Relaxed structures from a DFT study of these cases:
- the reaction Ni(NMe2)* + Cl* + HNMe2(g) → Ni(NMe2)2* + HCl(g) at a top Ni atom (originally bonded to 5 Cl) on NiCl2(10-14)
- the reaction Ni(NMe2)2* → Ni vacancy + Ni(NMe2)2(g) at a top Ni atom (originally bonded to 5 Cl) on NiCl2(10-14)
- the reaction Ni* + 2 Cl* → Ni vacancy + NiCl2(g) at a top Ni atom (originally bonded to 5 Cl) on NiCl2(10-14)
- the reaction Ni* + 2 Cl* + 2 HNMe2(g) → Ni vacancy + Ni(NMe2)2(g) + 2 HCl(g) at a top Ni atom (originally bonded to 5 Cl) on NiCl2(10-14)
- the etch reaction NiCl2(s) + 2 HNMe2(g) → Ni(NMe2)2(g) + 2 HCl(g) of bulk NiCl2 (R-3m)
- a top Ni atom (originally bonded to 5 Cl) carrying 1 NMe2 (the surface has 1 Cl fewer) on NiCl2(10-14)
- a top Ni atom (originally bonded to 5 Cl) carrying 2 NMe2 (the surface has 2 Cl fewer) on NiCl2(10-14)

They can include metastable forms and reference structures, such as a clean host or a free molecule. Learned potentials proposed many of the starting structures, and made any amorphous part.

A slab (C4Cl46H12N2Ni24, net moment 48 μB), relaxed in r2SCAN+rVV10 with the first 18 atoms held:
88
Lattice="12.4831 0 0 -4.6805 11.5724 0 0 0 27.5" pbc="T T F"
Cl 9.55 1.821 6
Cl 6.689 3.749 6
Cl 3.828 5.678 6
Cl 0.968 7.607 6
Cl -1.893 9.536 6
Cl 7.73 11.464 6
Cl 4.924 1.132 6.312
Cl 2.064 3.06 6.312
Cl -0.797 4.989 6.312
Cl 8.825 6.918 6.312
Cl 5.965 8.847 6.312
Cl 3.104 10.775 6.312
Ni 7.295 1.563 6.384
Ni 4.435 3.492 6.384
Ni 1.574 5.42 6.384
Ni -1.287 7.349 6.384
Ni 8.336 9.278 6.384
Ni 5.475 11.207 6.384
Ni 4.855 1.04 8.707
Cl 7.224 1.447 8.704
Ni 2.012 2.989 8.727
Cl 4.38 3.386 8.698
Ni -0.839 4.928 8.732
Cl 1.525 5.332 8.694
Ni 8.78 6.847 8.733
Cl -1.349 7.27 8.694
Ni 5.91 8.757 8.717
Cl 8.261 9.19 8.699
Cl 0.675 10.274 8.745
Ni 3.036 10.672 8.696
Cl 5.395 11.102 8.703
Cl 2.493 0.655 8.784
Cl -0.343 2.601 8.829
Cl 9.3 4.518 8.839
Cl 6.437 6.425 8.803
Cl 3.559 8.335 8.75
Cl 4.828 0.974 11.079
Cl 2.033 2.967 11.102
Cl -0.822 4.95 11.107
Cl 8.762 6.861 11.114
Ni 3.515 8.268 11.134
Cl 5.858 8.724 11.099
Ni 0.623 10.207 11.127
Cl 2.982 10.591 11.069
Ni 2.469 0.63 11.186
Ni -0.326 2.631 11.241
Cl 4.075 5.947 11.247
Ni 6.43 6.405 11.206
Cl 1.15 7.868 11.185
Cl -1.741 9.849 11.227
Cl 0.099 0.285 11.341
Ni 9.329 4.544 11.254
Cl 9.807 2.196 11.439
Cl 6.994 4.077 11.36
H 7.182 1.271 12.6
H 4.973 10.876 12.978
Ni 1.091 7.789 13.507
Cl 3.456 8.253 13.549
Cl 0.615 10.144 13.542
Cl 2.565 0.625 13.582
Cl -0.173 2.783 13.615
Cl 9.422 4.732 13.642
Ni 4.064 5.919 13.574
Cl 6.396 6.489 13.602
Ni -1.771 9.822 13.553
Ni 0.094 0.42 13.678
C 7.085 1.265 13.684
Ni 7.13 4.119 13.702
Ni 9.865 2.284 13.803
H 6.024 1.375 13.937
Cl 1.79 5.639 13.965
Cl -1.168 7.613 13.952
C 5.239 10.877 14.034
H 7.412 0.29 14.054
Cl 4.812 3.811 14.12
Cl 8.474 9.722 14.078
H 5.805 9.963 14.249
N 7.882 2.342 14.253
N 10.688 0.501 14.352
H 4.316 10.831 14.626
C 7.742 2.333 15.714
C 10.943 0.538 15.801
H 6.701 2.505 16.02
H 8.04 1.363 16.134
H 11.518 1.43 16.069
H 6.82 11.223 16.132
H 8.368 3.11 16.166
H 10.007 0.552 16.374

A slab (C4Cl46H12N2Ni24, net moment 48 μB), relaxed in r2SCAN+rVV10 with the first 18 atoms held:
88
Lattice="12.4831 0 0 -4.6805 11.5724 0 0 0 27.5" pbc="T T F"
Cl 9.55 1.821 6
Cl 6.689 3.749 6
Cl 3.828 5.678 6
Cl 0.968 7.607 6
Cl -1.893 9.536 6
Cl 7.73 11.464 6
Cl 4.924 1.132 6.312
Cl 2.064 3.06 6.312
Cl -0.797 4.989 6.312
Cl 8.825 6.918 6.312
Cl 5.965 8.847 6.312
Cl 3.104 10.775 6.312
Ni 7.295 1.563 6.384
Ni 4.435 3.492 6.384
Ni 1.574 5.42 6.384
Ni -1.287 7.349 6.384
Ni 8.336 9.278 6.384
Ni 5.475 11.207 6.384
Ni 4.861 1.047 8.717
Cl 7.227 1.451 8.703
Ni 2.013 2.99 8.732
Cl 4.38 3.389 8.699
Ni -0.839 4.926 8.731
Cl 1.523 5.332 8.693
Ni 8.778 6.843 8.727
Cl -1.35 7.269 8.693
Cl 3.552 8.338 8.745
Ni 5.907 8.751 8.709
Cl 8.26 9.187 8.698
Ni 3.036 10.676 8.697
Cl 5.396 11.099 8.704
Cl 2.502 0.66 8.8
Cl -0.341 2.599 8.836
Cl 9.3 4.514 8.827
Cl 6.434 6.417 8.785
Cl 0.673 10.282 8.75
Cl 4.848 0.986 11.099
Cl 2.033 2.978 11.112
Cl -0.827 4.949 11.106
Cl 8.751 6.853 11.103
Ni 3.509 8.263 11.127
Cl 5.856 8.7 11.083
Ni 0.626 10.216 11.134
Cl 2.98 10.594 11.07
Ni 2.483 0.644 11.204
Ni 9.322 4.537 11.24
Cl 4.062 5.937 11.225
Ni 6.42 6.383 11.186
Cl 1.141 7.873 11.182
Cl -1.737 9.862 11.243
Ni -0.329 2.633 11.252
Cl 6.987 4.056 11.339
Cl 0.112 0.292 11.355
Cl 9.797 2.193 11.437
H 5.205 10.959 12.657
H 7.176 0.969 12.974
Ni 1.09 7.789 13.504
Cl 3.452 8.231 13.54
Cl 0.631 10.153 13.548
Cl 2.574 0.643 13.599
Cl -0.188 2.79 13.638
Cl 9.408 4.735 13.614
Ni 4.049 5.899 13.551
Cl 6.381 6.468 13.582
Ni -1.76 9.84 13.57
Ni 0.102 0.434 13.696
Ni 7.113 4.1 13.676
C 5.27 10.889 13.742
Ni 9.86 2.285 13.802
Cl 1.774 5.629 13.948
C 7.074 1.219 14.03
Cl -1.166 7.627 13.96
H 5.782 9.953 13.996
Cl 4.793 3.786 14.076
Cl 8.488 9.74 14.109
H 4.256 10.828 14.146
H 6.013 1.404 14.239
N 10.662 0.473 14.267
N 7.896 2.378 14.348
H 7.372 0.348 14.624
C 10.739 0.375 15.73
C 7.834 2.628 15.798
H 6.618 11.055 16.045
H 11.232 1.258 16.149
H 6.803 2.819 16.127
H 8.452 3.49 16.067
H 9.739 0.295 16.175
H 8.191 1.762 16.37

A slab (C4Cl46H12N2Ni24, net moment 48 μB), relaxed in r2SCAN+rVV10 with the first 18 atoms held:
88
Lattice="12.4831 0 0 -4.6805 11.5724 0 0 0 27.5" pbc="T T F"
Cl 9.55 1.821 6
Cl 6.689 3.749 6
Cl 3.828 5.678 6
Cl 0.968 7.607 6
Cl -1.893 9.536 6
Cl 7.73 11.464 6
Cl 4.924 1.132 6.312
Cl 2.064 3.06 6.312
Cl -0.797 4.989 6.312
Cl 8.825 6.918 6.312
Cl 5.965 8.847 6.312
Cl 3.104 10.775 6.312
Ni 7.295 1.563 6.384
Ni 4.435 3.492 6.384
Ni 1.574 5.42 6.384
Ni -1.287 7.349 6.384
Ni 8.336 9.278 6.384
Ni 5.475 11.207 6.384
Ni 4.859 1.047 8.727
Cl 7.229 1.449 8.704
Ni 2.008 2.989 8.74
Cl 4.374 3.389 8.7
Cl 9.292 4.498 8.733
Ni -0.834 4.921 8.708
Cl 1.518 5.333 8.695
Ni 8.768 6.842 8.707
Cl -1.359 7.262 8.691
Cl 3.554 8.334 8.742
Ni 5.904 8.739 8.715
Cl 8.259 9.178 8.702
Ni 3.037 10.672 8.708
Cl 5.401 11.089 8.708
Cl 2.496 0.663 8.804
Cl -0.345 2.6 8.836
Cl 6.435 6.403 8.782
Cl 0.676 10.287 8.76
Cl 4.84 0.998 11.104
Cl 2.006 2.979 11.125
Ni 9.296 4.496 11.056
Cl -0.864 4.95 11.088
Cl 8.748 6.805 11.096
Ni 3.506 8.253 11.125
Cl 5.863 8.655 11.094
Cl 2.996 10.59 11.078
Ni 2.474 0.647 11.21
Cl 4.048 5.912 11.186
Ni 6.403 6.336 11.205
Cl 1.137 7.885 11.179
Cl -1.73 9.871 11.249
Ni 0.641 10.239 11.154
Cl 0.09 0.286 11.347
Ni -0.343 2.626 11.274
Cl 7.03 4.029 11.315
Cl 9.797 2.245 11.428
H 5.185 10.71 12.73
H 9.759 5.146 12.965
Ni 3.985 5.805 13.507
Ni 1.099 7.81 13.499
Cl 3.458 8.161 13.531
Cl 2.525 0.645 13.6
Ni 6.919 3.717 13.65
Cl 6.341 6.282 13.601
Ni -1.749 9.873 13.576
Cl 0.654 10.183 13.556
Ni 0.054 0.376 13.691
Cl -0.305 2.758 13.659
Cl 7.378 1.427 13.773
Ni 9.677 2.087 13.805
C 5.233 10.738 13.817
Cl 4.597 3.633 13.912
Cl 1.699 5.613 13.901
C 9.553 5.04 14.04
Cl -1.152 7.667 13.963
Cl 8.492 9.7 14.097
N 10.625 0.362 14.239
H 5.732 9.827 14.168
H 4.208 10.739 14.204
N 8.799 3.835 14.32
H 9.029 5.953 14.345
H -1.944 5.026 14.519
C 10.676 0.386 15.712
C 8.63 3.762 15.786
H 9.664 0.411 16.142
H 11.224 1.266 16.066
H 8.063 2.87 16.06
H 6.49 11.06 16.109
H 8.103 4.647 16.17
H 9.605 3.728 16.293

A slab (C4Cl46H12N2Ni24, net moment 48 μB), relaxed in r2SCAN+rVV10 with the first 18 atoms held:
88
Lattice="12.4831 0 0 -4.6805 11.5724 0 0 0 27.5" pbc="T T F"
Cl 9.55 1.821 6
Cl 6.689 3.749 6
Cl 3.828 5.678 6
Cl 0.968 7.607 6
Cl -1.893 9.536 6
Cl 7.73 11.464 6
Cl 4.924 1.132 6.312
Cl 2.064 3.06 6.312
Cl -0.797 4.989 6.312
Cl 8.825 6.918 6.312
Cl 5.965 8.847 6.312
Cl 3.104 10.775 6.312
Ni 7.295 1.563 6.384
Ni 4.435 3.492 6.384
Ni 1.574 5.42 6.384
Ni -1.287 7.349 6.384
Ni 8.336 9.278 6.384
Ni 5.475 11.207 6.384
Ni 4.853 1.038 8.707
Cl 7.222 1.445 8.704
Ni 2.012 2.988 8.726
Cl 4.38 3.384 8.697
Ni -0.838 4.928 8.732
Cl 1.524 5.331 8.693
Ni 8.78 6.847 8.735
Cl -1.349 7.269 8.693
Ni 5.909 8.758 8.717
Cl 8.262 9.19 8.699
Cl 0.674 10.273 8.743
Ni 3.035 10.67 8.696
Cl 5.394 11.103 8.703
Cl 2.493 0.654 8.783
Cl -0.344 2.602 8.828
Cl 9.3 4.52 8.84
Cl 6.438 6.426 8.804
Cl 3.559 8.333 8.751
Cl 4.826 0.972 11.078
Cl 2.036 2.968 11.102
Cl -0.821 4.952 11.109
Cl 8.763 6.864 11.117
Ni 3.515 8.268 11.136
Cl 5.859 8.727 11.099
Ni 0.623 10.207 11.127
Cl 2.981 10.591 11.069
Ni 2.468 0.63 11.186
Ni -0.323 2.633 11.241
Cl 4.076 5.946 11.249
Ni 6.43 6.408 11.208
Cl 1.149 7.868 11.187
Cl -1.74 9.849 11.228
Cl 0.099 0.285 11.342
Ni 9.331 4.548 11.257
Cl 9.81 2.201 11.439
Cl 6.997 4.08 11.363
H 7.195 1.318 12.548
H 4.971 10.872 12.994
Ni 1.093 7.79 13.509
Cl 0.613 10.144 13.542
Cl 2.565 0.626 13.583
C 7.093 1.276 13.631
Cl -0.17 2.786 13.614
Cl 9.423 4.734 13.647
Ni 4.066 5.922 13.577
Cl 6.396 6.493 13.604
Cl 3.457 8.257 13.55
Ni -1.772 9.823 13.555
Ni 0.094 0.42 13.68
Ni 7.133 4.122 13.707
Ni 9.868 2.289 13.803
H 6.03 1.373 13.882
H 7.423 0.29 13.969
Cl 1.792 5.641 13.97
Cl -1.167 7.615 13.953
Cl 4.816 3.813 14.124
Cl 8.473 9.724 14.081
C 5.236 10.883 14.051
N 7.881 2.338 14.24
H 5.799 9.969 14.275
N 10.689 0.507 14.357
H 4.314 10.846 14.643
C 7.725 2.286 15.698
C 10.951 0.553 15.806
H 6.68 2.451 15.996
H 8.016 1.304 16.092
H 11.533 1.443 16.065
H 6.823 11.236 16.14
H 8.346 3.049 16.179
H 10.017 0.578 16.383

A molecule (C4H12N2Ni), relaxed in r2SCAN+rVV10:
19
C4H12N2Ni
Ni 0 0.003 0.004
N 0.766 -1.272 0.898
C 0.114 -2.502 1.287
C 2.139 -1.244 1.347
H -0.918 -2.518 0.943
H 0.122 -2.621 2.38
H 0.638 -3.373 0.867
H 2.624 -0.316 1.049
H 2.195 -1.333 2.442
H 2.706 -2.087 0.927
N -0.766 1.276 -0.893
C -0.116 2.504 -1.287
C -2.137 1.242 -1.347
H 0.917 2.522 -0.945
H -0.639 3.377 -0.87
H -0.124 2.618 -2.381
H -2.621 0.314 -1.046
H -2.709 2.086 -0.933
H -2.19 1.326 -2.442

A molecule (C4H12N2Ni), relaxed in r2SCAN+rVV10:
19
C4H12N2Ni
Ni -0.023 0.011 -0.01
N 0.632 -0.066 -1.602
C 0.493 -1.198 -2.49
C 1.407 0.987 -2.219
H -0.095 -1.985 -2.022
H 1.478 -1.604 -2.76
H 0.002 -0.899 -3.426
H 1.51 1.835 -1.546
H 0.929 1.328 -3.149
H 2.409 0.624 -2.488
N -0.655 0.077 1.592
C -0.481 1.193 2.495
C -1.417 -0.982 2.215
H 0.044 0.876 3.407
H -1.455 1.594 2.808
H 0.089 1.988 2.019
H -0.914 -1.339 3.125
H -1.542 -1.82 1.532
H -2.41 -0.62 2.519
